Relaxed structures: Fm-3m Ag(110) on Pbcm TlF(100)

9 cells of Ag(110) on 4 of TlF(100), with [1-1-2] along [001]; the film is strained by +1.0% and +0.9% in the plane and −0.5% along its normal. The learned potential PET-MAD placed the film on the substrate, for up to three pairs of terminations. DFT then relaxed up to 6 Å on each side of the interface, with the rest of the substrate held and the rest of the film rigid, and the same atoms of each slab alone.

The interface (Ag72F48Tl48), relaxed in r2SCAN+rVV10:
168
Lattice="5.0438 0 0 0 21.4221 0 0 0 40.96" pbc="T T F"
Tl 3.783 0.067 6.631
Tl 1.263 2.627 6.638
Tl 3.783 5.422 6.631
Tl 1.263 7.982 6.638
Tl 3.783 10.778 6.631
Tl 1.263 13.338 6.638
Tl 3.783 16.133 6.631
Tl 1.263 18.693 6.638
F 3.786 3.015 7.395
F 1.266 5.038 7.395
F 3.786 8.371 7.395
F 1.266 10.394 7.395
F 3.786 13.726 7.395
F 1.266 15.749 7.395
F 3.786 19.082 7.395
F 1.266 21.105 7.395
F 3.782 0.336 9.056
F 1.258 2.349 9.06
F 3.782 5.692 9.056
F 1.258 7.705 9.06
F 3.782 11.048 9.056
F 1.258 13.06 9.06
F 3.782 16.403 9.056
F 1.258 18.416 9.06
Tl 3.78 2.744 9.813
Tl 1.259 5.292 9.814
Tl 3.78 8.099 9.813
Tl 1.259 10.648 9.814
Tl 3.78 13.454 9.813
Tl 1.259 16.003 9.814
Tl 3.78 18.81 9.813
Tl 1.259 21.359 9.814
Tl 3.783 0.07 12.731
Tl 1.261 2.608 12.731
Tl 3.783 5.425 12.731
Tl 1.261 7.964 12.731
Tl 3.783 10.781 12.731
Tl 1.261 13.319 12.731
Tl 3.783 16.136 12.731
Tl 1.261 18.675 12.731
F 3.783 3.015 13.481
F 1.261 5.018 13.481
F 3.783 8.37 13.481
F 1.261 10.374 13.481
F 3.783 13.726 13.481
F 1.261 15.73 13.481
F 3.783 19.081 13.481
F 1.261 21.085 13.481
F 3.783 0.337 15.152
F 1.261 2.341 15.152
F 3.783 5.693 15.152
F 1.261 7.696 15.152
F 3.783 11.048 15.152
F 1.261 13.052 15.152
F 3.783 16.404 15.152
F 1.261 18.407 15.152
Tl 3.783 2.748 15.902
Tl 1.261 5.286 15.902
Tl 3.783 8.103 15.902
Tl 1.261 10.641 15.902
Tl 3.783 13.459 15.902
Tl 1.261 15.997 15.902
Tl 3.783 18.814 15.902
Tl 1.261 21.352 15.902
Tl 1.233 7.926 18.728
Tl 3.779 10.779 18.686
Tl 1.265 13.316 18.684
Tl 3.808 16.171 18.729
Tl 3.754 5.366 18.808
Tl 1.281 18.729 18.817
Tl 3.785 0.101 19.001
Tl 1.246 2.568 18.993
F 3.749 8.397 19.46
F 1.257 10.369 19.456
F 3.786 13.725 19.452
F 1.293 15.697 19.461
F 1.228 5.03 19.583
F 3.807 19.064 19.591
F 3.764 3.034 19.698
F 1.265 21.062 19.703
F 1.209 7.737 21.148
F 3.796 11.083 21.12
F 1.249 13.007 21.117
F 3.827 16.357 21.148
F 3.783 5.77 21.199
F 1.253 18.326 21.207
F 1.274 2.304 21.447
F 3.752 0.366 21.458
Tl 1.261 10.647 21.839
Tl 3.782 13.446 21.832
Tl 3.71 8.181 21.866
Tl 1.331 15.913 21.866
Tl 1.171 5.389 21.972
Tl 3.864 18.703 21.983
Tl 3.732 2.814 22.165
Tl 1.29 21.284 22.171
Ag 4.15 0.124 24.452
Ag 0.81 2.487 24.455
Ag 2.495 4.891 24.497
Ag 4.179 7.25 24.531
Ag 0.801 9.632 24.51
Ag 2.477 12.015 24.489
Ag 4.153 14.397 24.517
Ag 0.778 16.778 24.532
Ag 2.465 19.137 24.493
Ag 1.639 0.112 25.792
Ag 3.319 2.494 25.794
Ag 5.007 4.875 25.822
Ag 1.651 7.269 25.823
Ag 3.331 9.649 25.825
Ag 4.998 12.013 25.809
Ag 1.624 14.378 25.828
Ag 3.307 16.761 25.825
Ag 4.995 19.156 25.819
Ag 4.158 0.108 27.26
Ag 0.799 2.496 27.262
Ag 2.485 4.867 27.284
Ag 4.166 7.255 27.308
Ag 0.803 9.632 27.299
Ag 2.477 12.013 27.296
Ag 4.152 14.395 27.301
Ag 0.789 16.771 27.308
Ag 2.471 19.16 27.282
Ag 1.633 0.119 28.692
Ag 3.322 2.485 28.693
Ag 5.006 4.864 28.706
Ag 1.642 7.244 28.71
Ag 3.321 9.633 28.711
Ag 4.999 12.013 28.706
Ag 1.633 14.393 28.712
Ag 3.312 16.782 28.711
Ag 4.993 19.162 28.705
Ag 4.159 0.112 30.129
Ag 0.796 2.492 30.129
Ag 2.478 4.873 30.129
Ag 4.159 7.253 30.129
Ag 0.796 9.633 30.129
Ag 2.478 12.013 30.129
Ag 4.159 14.394 30.129
Ag 0.796 16.774 30.129
Ag 2.478 19.154 30.129
Ag 1.639 0.116 31.539
Ag 3.321 2.496 31.539
Ag 5.002 4.877 31.539
Ag 1.639 7.257 31.539
Ag 3.321 9.637 31.539
Ag 5.002 12.017 31.539
Ag 1.639 14.398 31.539
Ag 3.321 16.778 31.539
Ag 5.002 19.158 31.539
Ag 4.159 0.114 33.036
Ag 0.797 2.494 33.036
Ag 2.478 4.875 33.036
Ag 4.159 7.255 33.036
Ag 0.797 9.635 33.036
Ag 2.478 12.015 33.036
Ag 4.159 14.396 33.036
Ag 0.797 16.776 33.036
Ag 2.478 19.156 33.036
Ag 1.636 0.115 34.334
Ag 3.317 2.495 34.334
Ag 4.998 4.875 34.334
Ag 1.636 7.255 34.334
Ag 3.317 9.636 34.334
Ag 4.998 12.016 34.334
Ag 1.636 14.396 34.334
Ag 3.317 16.776 34.334
Ag 4.998 19.157 34.334

The strained slab of Fm-3m Ag(110) alone (Ag72), relaxed in r2SCAN+rVV10:
72
Lattice="5.0438 0 0 0 21.4221 0 0 0 23.04" pbc="T T F"
Ag 4.154 0.104 6.596
Ag 0.785 2.486 6.597
Ag 2.47 4.867 6.596
Ag 4.152 7.247 6.596
Ag 0.794 9.63 6.595
Ag 2.466 12.008 6.593
Ag 4.149 14.387 6.595
Ag 0.79 16.768 6.593
Ag 2.471 19.146 6.596
Ag 1.632 0.106 7.891
Ag 3.309 2.486 7.892
Ag 4.996 4.867 7.894
Ag 1.631 7.247 7.894
Ag 3.316 9.625 7.894
Ag 4.99 12.009 7.894
Ag 1.628 14.39 7.894
Ag 3.313 16.767 7.894
Ag 4.994 19.145 7.895
Ag 4.157 0.108 9.396
Ag 0.792 2.49 9.397
Ag 2.477 4.868 9.396
Ag 4.16 7.249 9.398
Ag 0.793 9.631 9.396
Ag 2.472 12.01 9.394
Ag 4.154 14.39 9.397
Ag 0.793 16.771 9.396
Ag 2.475 19.151 9.397
Ag 1.633 0.108 10.797
Ag 3.313 2.486 10.798
Ag 4.996 4.865 10.798
Ag 1.635 7.247 10.799
Ag 3.315 9.629 10.799
Ag 4.995 12.008 10.799
Ag 1.632 14.388 10.799
Ag 3.315 16.768 10.798
Ag 4.996 19.148 10.799
Ag 4.155 0.105 12.242
Ag 0.793 2.485 12.242
Ag 2.474 4.866 12.242
Ag 4.155 7.246 12.242
Ag 0.793 9.626 12.242
Ag 2.474 12.006 12.242
Ag 4.155 14.387 12.242
Ag 0.793 16.767 12.242
Ag 2.474 19.147 12.242
Ag 1.636 0.109 13.652
Ag 3.317 2.49 13.652
Ag 4.998 4.87 13.652
Ag 1.636 7.25 13.652
Ag 3.317 9.63 13.652
Ag 4.998 12.011 13.652
Ag 1.636 14.391 13.652
Ag 3.317 16.771 13.652
Ag 4.998 19.151 13.652
Ag 4.156 0.107 15.149
Ag 0.793 2.487 15.149
Ag 2.474 4.868 15.149
Ag 4.156 7.248 15.149
Ag 0.793 9.628 15.149
Ag 2.474 12.008 15.149
Ag 4.156 14.389 15.149
Ag 0.793 16.769 15.149
Ag 2.474 19.149 15.149
Ag 1.632 0.108 16.447
Ag 3.314 2.488 16.447
Ag 4.995 4.868 16.447
Ag 1.632 7.249 16.447
Ag 3.314 9.629 16.447
Ag 4.995 12.009 16.447
Ag 1.632 14.389 16.447
Ag 3.314 16.769 16.447
Ag 4.995 19.15 16.447
